Relaxed structures from a DFT study of H2 adsorbed on Rh(111) precovered with 2.5 (Cp) per nm²

They can include metastable forms and reference structures, such as a clean host or a free molecule. Learned potentials proposed many of the starting structures, and made any amorphous part.

A slab (C20H22Rh100), relaxed in rev-vdW-DF2 with the first 50 atoms held:
142
Lattice="13.4753 0 0 -6.7377 11.67 0 0 0 25" pbc="T T F"
Rh 0 1.556 6
Rh 2.695 1.556 6
Rh 5.39 1.556 6
Rh 8.085 1.556 6
Rh 10.78 1.556 6
Rh -1.347 3.89 6
Rh 1.348 3.89 6
Rh 4.043 3.89 6
Rh 6.738 3.89 6
Rh 9.433 3.89 6
Rh -2.695 6.224 6
Rh 0 6.224 6
Rh 2.695 6.224 6
Rh 5.39 6.224 6
Rh 8.085 6.224 6
Rh -4.043 8.558 6
Rh -1.347 8.558 6
Rh 1.348 8.558 6
Rh 4.043 8.558 6
Rh 6.738 8.558 6
Rh -5.39 10.892 6
Rh -2.695 10.892 6
Rh 0 10.892 6
Rh 2.695 10.892 6
Rh 5.39 10.892 6
Rh 1.348 0.778 8.2
Rh 4.043 0.778 8.2
Rh 6.738 0.778 8.2
Rh 9.433 0.778 8.2
Rh 12.128 0.778 8.2
Rh 0 3.112 8.2
Rh 2.695 3.112 8.2
Rh 5.39 3.112 8.2
Rh 8.085 3.112 8.2
Rh 10.78 3.112 8.2
Rh -1.347 5.446 8.2
Rh 1.348 5.446 8.2
Rh 4.043 5.446 8.2
Rh 6.738 5.446 8.2
Rh 9.433 5.446 8.2
Rh -2.695 7.78 8.2
Rh 0 7.78 8.2
Rh 2.695 7.78 8.2
Rh 5.39 7.78 8.2
Rh 8.085 7.78 8.2
Rh -4.043 10.114 8.2
Rh -1.347 10.114 8.2
Rh 1.348 10.114 8.2
Rh 4.043 10.114 8.2
Rh 6.738 10.114 8.2
Rh 0.004 4.665 10.343
Rh 1.333 2.328 10.374
Rh 4.039 2.341 10.386
Rh 6.741 2.334 10.361
Rh 9.431 2.331 10.373
Rh 12.13 2.321 10.371
Rh -2.7 4.676 10.368
Rh 2.703 4.671 10.376
Rh 5.382 4.674 10.374
Rh 8.079 4.684 10.373
Rh -1.357 6.998 10.373
Rh 1.365 7.007 10.38
Rh 4.044 7.001 10.381
Rh 6.745 7 10.392
Rh 9.431 7.002 10.374
Rh -5.386 9.338 10.394
Rh -2.705 9.329 10.358
Rh -0.006 9.344 10.376
Rh 5.396 9.34 10.37
Rh 2.696 9.352 10.373
Rh -6.737 11.666 10.375
Rh -4.056 11.663 10.37
Rh -1.345 11.66 10.37
Rh 1.346 11.667 10.373
Rh 4.038 11.659 10.392
Rh 2.706 1.55 12.504
Rh 5.362 1.554 12.51
Rh 10.775 1.592 12.503
Rh -1.333 3.902 12.507
Rh 1.314 3.894 12.515
Rh 6.744 3.875 12.51
Rh 9.427 3.871 12.508
Rh -0.003 6.221 12.506
Rh 1.339 8.539 12.51
Rh 6.709 8.546 12.503
Rh -1.34 8.562 12.508
Rh 4.039 8.579 12.518
Rh -2.699 10.877 12.512
Rh 8.073 1.575 12.596
Rh 5.378 6.224 12.592
Rh -4.018 8.559 12.602
Rh 5.386 10.88 12.599
Rh -0.012 1.58 12.697
Rh 4.041 3.859 12.698
Rh -2.666 6.209 12.693
Rh 2.667 6.233 12.712
Rh 8.076 6.221 12.701
Rh -5.38 10.885 12.707
Rh -0.033 10.887 12.695
Rh 2.69 10.894 12.715
C 8.018 1.02 14.634
C 4.879 5.925 14.636
C -3.96 7.969 14.64
C 5.879 11.179 14.639
C 1.458 0.041 14.732
C 6.837 0.132 14.689
C 9.196 0.131 14.705
C 12.771 0.981 14.691
C 0.696 1.307 14.725
C 3.316 4.139 14.722
C 4.716 4.457 14.692
C 2.561 5.411 14.73
C -3.285 5.692 14.722
C 8.713 5.729 14.724
C 3.512 6.487 14.707
C -2.806 7.046 14.699
C 8.312 7.11 14.694
C 0.54 10.434 14.734
C 2.019 10.434 14.742
C 7.25 10.63 14.703
H 5.863 0.474 15.044
H 10.148 0.476 15.106
H 11.993 1.651 15.06
H 1.088 2.235 15.141
H 2.917 3.217 15.144
H 5.498 3.794 15.068
H -2.722 4.842 15.109
H 8.112 4.919 15.141
H 1.553 5.489 15.14
H -1.828 7.355 15.074
H 3.316 7.484 15.103
H 7.36 7.475 15.079
H -0.046 9.607 15.138
H 7.448 9.639 15.108
H -4.268 11.64 15.136
H 8.017 1.966 15.19
H 5.681 6.397 15.213
H -3.924 8.905 15.21
H 2.596 9.614 15.172
H 5.083 10.686 15.21
H -0.443 4.423 16.488
H -0.368 3.743 16.799

A slab (C20H20Rh100), relaxed in rev-vdW-DF2 with the first 50 atoms held:
140
Lattice="13.4753 0 0 -6.7377 11.67 0 0 0 22.5" pbc="T T F"
Rh 0 1.556 6
Rh 2.695 1.556 6
Rh 5.39 1.556 6
Rh 8.085 1.556 6
Rh 10.78 1.556 6
Rh -1.347 3.89 6
Rh 1.348 3.89 6
Rh 4.043 3.89 6
Rh 6.738 3.89 6
Rh 9.433 3.89 6
Rh -2.695 6.224 6
Rh 0 6.224 6
Rh 2.695 6.224 6
Rh 5.39 6.224 6
Rh 8.085 6.224 6
Rh -4.043 8.558 6
Rh -1.347 8.558 6
Rh 1.348 8.558 6
Rh 4.043 8.558 6
Rh 6.738 8.558 6
Rh -5.39 10.892 6
Rh -2.695 10.892 6
Rh 0 10.892 6
Rh 2.695 10.892 6
Rh 5.39 10.892 6
Rh 1.348 0.778 8.2
Rh 4.043 0.778 8.2
Rh 6.738 0.778 8.2
Rh 9.433 0.778 8.2
Rh 12.128 0.778 8.2
Rh 0 3.112 8.2
Rh 2.695 3.112 8.2
Rh 5.39 3.112 8.2
Rh 8.085 3.112 8.2
Rh 10.78 3.112 8.2
Rh -1.347 5.446 8.2
Rh 1.348 5.446 8.2
Rh 4.043 5.446 8.2
Rh 6.738 5.446 8.2
Rh 9.433 5.446 8.2
Rh -2.695 7.78 8.2
Rh 0 7.78 8.2
Rh 2.695 7.78 8.2
Rh 5.39 7.78 8.2
Rh 8.085 7.78 8.2
Rh -4.043 10.114 8.2
Rh -1.347 10.114 8.2
Rh 1.348 10.114 8.2
Rh 4.043 10.114 8.2
Rh 6.738 10.114 8.2
Rh 4.044 7 10.339
Rh 0.008 0.006 10.387
Rh 5.398 0.002 10.414
Rh 10.78 0 10.37
Rh -1.346 2.335 10.371
Rh 1.336 2.319 10.373
Rh 4.045 2.331 10.382
Rh 6.725 2.332 10.376
Rh 9.432 2.325 10.361
Rh -2.685 4.668 10.372
Rh -0.012 4.668 10.374
Rh 2.698 4.652 10.375
Rh 5.39 4.66 10.369
Rh 8.084 4.671 10.368
Rh -4.041 7.017 10.372
Rh -1.349 7.014 10.357
Rh 1.344 7.008 10.368
Rh 6.737 7.016 10.371
Rh -5.385 9.336 10.374
Rh -2.691 9.334 10.389
Rh 0 9.336 10.375
Rh 2.685 9.334 10.369
Rh 5.403 9.338 10.373
Rh -4.042 11.663 10.367
Rh 1.33 11.664 10.368
Rh 2.67 1.544 12.512
Rh 8.097 1.558 12.506
Rh 1.353 3.906 12.496
Rh 9.406 3.905 12.502
Rh -2.687 6.227 12.511
Rh -0.004 6.209 12.503
Rh 2.699 6.226 12.505
Rh 5.373 6.248 12.507
Rh 8.082 6.201 12.499
Rh 4.043 8.538 12.507
Rh -2.699 10.902 12.499
Rh 2.709 10.902 12.503
Rh 5.36 10.874 12.496
Rh 10.749 1.557 12.598
Rh 6.747 3.901 12.591
Rh -1.339 8.537 12.607
Rh -5.388 10.893 12.602
Rh -0.01 1.554 12.701
Rh 5.378 1.557 12.717
Rh -1.363 3.915 12.704
Rh 4.019 3.923 12.692
Rh -4.034 8.544 12.697
Rh 1.375 8.526 12.678
Rh 6.715 8.545 12.706
Rh 0.009 10.887 12.714
C 11.197 1.889 14.634
C 6.237 3.646 14.633
C -0.783 8.788 14.643
C -5.412 10.304 14.64
C 12.538 1.275 14.691
C 4.605 1.922 14.734
C 6.018 2.186 14.709
C 0.059 2.309 14.734
C 3.902 3.221 14.725
C 11.419 3.351 14.697
C -0.643 3.61 14.736
C 4.894 4.259 14.683
C 7.351 8.036 14.727
C -4.648 8.052 14.725
C 0.568 8.19 14.683
C 1.551 9.237 14.713
C -4.225 9.426 14.694
C 6.892 9.398 14.702
C -0.574 10.254 14.711
C 0.839 10.528 14.723
H 4.724 5.278 15.034
H 0.749 7.174 15.039
H 12.688 0.266 15.07
H 6.776 1.513 15.109
H 2.903 3.353 15.143
H 10.658 4.041 15.068
H -0.19 4.517 15.14
H -4.056 7.227 15.126
H 6.778 7.199 15.13
H 2.568 9.125 15.094
H 5.919 9.711 15.085
H -3.269 9.779 15.08
H -1.321 10.928 15.133
H 1.296 11.43 15.133
H 4.146 1.026 15.157
H 10.366 1.438 15.189
H 1.054 2.181 15.164
H 7.071 4.105 15.177
H -1.587 8.318 15.221
H -5.407 11.237 15.216
